Relaxed surfaces of V2O3 (R-3c)

Miller indices refer to the conventional cell with roughly a = 5.0 Å, c = 13.9 Å. A slab's termination, or an adsorbate's site, needn't be the most stable one. Unless it was free, the lattice is the bulk crystal's, which may come from another functional.

A (01-12) slab (24 O and 16 V atoms), relaxed in r2SCAN+rVV10:
40
Lattice="4.9734 0 0 0 5.4944 0 0 0 27.5755" pbc="T T F"
O 1.65 1.784 7.329
O 0.835 4.531 7.329
V 2.373 0.041 7.807
V 0.117 2.789 7.806
O 4.053 1.155 8.321
O 3.408 3.901 8.32
V 2.505 2.337 9.018
V 4.955 5.085 9.018
O 1.712 0.499 9.555
O 0.775 3.246 9.556
O 3.232 2.332 10.849
O 4.228 5.079 10.849
V 2.481 0.486 11.341
V 0.006 3.233 11.34
O 0.891 1.648 11.996
O 1.596 4.396 11.996
V 0.01 0.05 12.657
V 2.477 2.797 12.657
O 3.275 0.977 13.109
O 4.185 3.724 13.109
O 0.788 0.087 14.466
O 1.698 2.834 14.466
V 2.497 1.014 14.918
V 4.963 3.761 14.918
O 4.083 2.163 15.579
O 3.377 4.91 15.579
V 4.968 0.579 16.235
V 2.492 3.326 16.235
O 1.741 1.48 16.726
O 0.745 4.227 16.726
O 4.198 0.565 18.02
O 3.262 3.313 18.02
V 2.468 1.475 18.557
V 0.019 4.221 18.557
O 0.921 2.656 19.255
O 1.565 5.405 19.255
V 4.857 1.023 19.769
V 2.601 3.77 19.768
O 3.323 2.028 20.247
O 4.138 4.775 20.246

A (0001) slab (36 O and 24 V atoms), relaxed in r2SCAN+rVV10:
60
Lattice="4.9734 0 0 0 8.502 0 0 0 28.148" pbc="T T F"
V 4.937 0.309 7.798
V 2.451 4.56 7.798
O 3.241 0.398 8.222
O 0.832 1.754 8.237
O 3.292 3.101 8.229
O 0.754 4.649 8.222
O 3.319 6.005 8.237
O 0.805 7.352 8.229
V 0.006 3.161 9.313
V 2.493 7.412 9.313
V 2.458 1.762 9.517
V 4.945 6.013 9.517
O 1.716 0.273 10.564
O 4.174 1.856 10.591
O 1.606 3.179 10.564
O 4.202 4.524 10.564
O 1.688 6.107 10.591
O 4.093 7.43 10.564
V 4.952 0.359 11.586
V 2.466 4.61 11.586
V 0.009 3.208 11.921
V 2.496 7.459 11.921
O 3.379 0.376 12.917
O 0.774 1.695 12.895
O 3.268 3.323 12.925
O 0.892 4.627 12.917
O 3.261 5.946 12.895
O 0.781 7.574 12.925
V 2.503 1.805 13.895
V 0.016 6.056 13.895
V 4.957 0.419 14.253
V 2.47 4.67 14.253
O 4.081 1.849 15.231
O 1.706 3.153 15.223
O 1.595 6.1 15.231
O 4.193 7.404 15.223
O 1.712 0.529 15.253
O 4.199 4.78 15.253
V 4.964 3.268 16.227
V 2.477 7.519 16.227
V 2.508 1.866 16.562
V 0.021 6.117 16.562
O 3.286 0.369 17.557
O 0.771 1.952 17.584
O 3.367 3.297 17.584
O 0.799 4.62 17.557
O 3.258 6.203 17.584
O 0.881 7.548 17.584
V 0.028 0.463 18.631
V 2.515 4.714 18.631
V 4.967 3.315 18.835
V 2.481 7.566 18.835
O 1.655 0.47 19.911
O 4.219 1.826 19.926
O 1.682 3.375 19.918
O 4.141 4.721 19.911
O 1.733 6.077 19.926
O 4.168 7.626 19.918
V 2.523 1.916 20.35
V 0.036 6.167 20.35

A (11-20) slab (36 O and 24 V atoms), relaxed in r2SCAN+rVV10:
60
Lattice="5.4944 0 0 0.9529 7.1874 0 0 0 28.7695" pbc="T T F"
O 0.238 1.797 7.332
O 4.079 4.237 7.417
O 2.845 6.544 7.417
V 1.648 1.03 8.142
V 4.323 2.563 8.142
V 2.354 4.733 8.262
V 4.57 6.048 8.262
O 3.666 0.718 8.8
O 2.305 2.876 8.8
O 0.715 5.391 9.041
O 3.462 5.391 9.761
O 0.935 0.688 9.869
O 5.035 2.905 9.869
V 4.56 1.112 10.637
V 1.411 2.482 10.637
V 5.089 4.718 10.67
V 1.834 6.063 10.67
O 1.428 4.257 11.437
O 5.496 6.524 11.437
O 2.985 1.797 11.527
O 0.238 1.797 12.221
O 4.151 4.274 12.376
O 2.772 6.507 12.376
V 1.828 1.126 13.117
V 4.143 2.468 13.117
V 2.318 4.708 13.167
V 4.606 6.073 13.167
O 3.668 0.683 13.919
O 2.303 2.911 13.919
O 0.715 5.391 14.022
O 3.462 5.391 14.747
O 0.921 0.683 14.85
O 5.05 2.911 14.85
V 5.065 4.708 15.602
V 1.859 6.074 15.602
V 4.575 1.126 15.652
V 1.396 2.468 15.652
O 1.404 4.274 16.394
O 5.52 6.507 16.394
O 2.985 1.797 16.548
O 0.238 1.797 17.242
O 4.175 4.257 17.332
O 2.748 6.524 17.332
V 1.813 1.112 18.132
V 4.158 2.481 18.132
V 2.342 4.718 18.099
V 4.581 6.063 18.099
O 3.683 0.688 18.9
O 2.288 2.905 18.9
O 0.715 5.391 19.009
O 3.462 5.391 19.729
O 0.919 0.718 19.969
O 5.052 2.876 19.969
V 5.101 4.733 20.507
V 1.822 6.048 20.507
V 4.395 1.03 20.627
V 1.576 2.564 20.627
O 2.985 1.797 21.438
O 1.332 4.237 21.353
O 5.592 6.544 21.353

A (10-14) slab (24 O and 16 V atoms, net moment 1 μB), relaxed in r2SCAN+rVV10:
40
Lattice="4.9734 0 0 0 7.2503 0 0 0 25.4535" pbc="T T F"
O 4.122 3.976 7.373
O 3.126 1.302 8.053
O 1.73 5.003 8.106
V 2.524 3.187 8.377
V 2.461 6.757 8.524
V 0.003 4.419 8.725
V 4.778 0.899 9.041
O 0.767 2.628 9.119
O 4.223 6.224 9.097
O 3.417 3.662 9.948
O 1.523 0.039 10.013
O 0.763 4.658 10.808
O 4.188 1.035 10.886
V 0.004 2.849 11.036
V 0.005 6.419 11.071
V 2.453 0.473 11.733
V 2.501 4.102 11.664
O 1.712 2.265 11.877
O 3.25 5.886 11.888
O 4.091 3.29 12.704
O 0.883 6.877 12.749
O 3.261 0.653 13.577
O 1.723 4.282 13.565
V 2.521 2.445 13.721
V 2.472 6.066 13.79
V 4.969 0.068 14.418
V 4.968 3.748 14.382
O 0.786 1.883 14.567
O 4.21 5.51 14.645
O 3.45 2.878 15.441
O 1.556 6.506 15.505
O 4.207 0.289 16.335
V 0.195 2.019 16.413
O 0.75 3.944 16.357
V 4.97 5.749 16.729
V 2.513 3.411 16.929
V 2.449 6.98 17.076
O 3.243 5.165 17.347
O 1.847 1.615 17.401
O 0.851 6.192 18.081
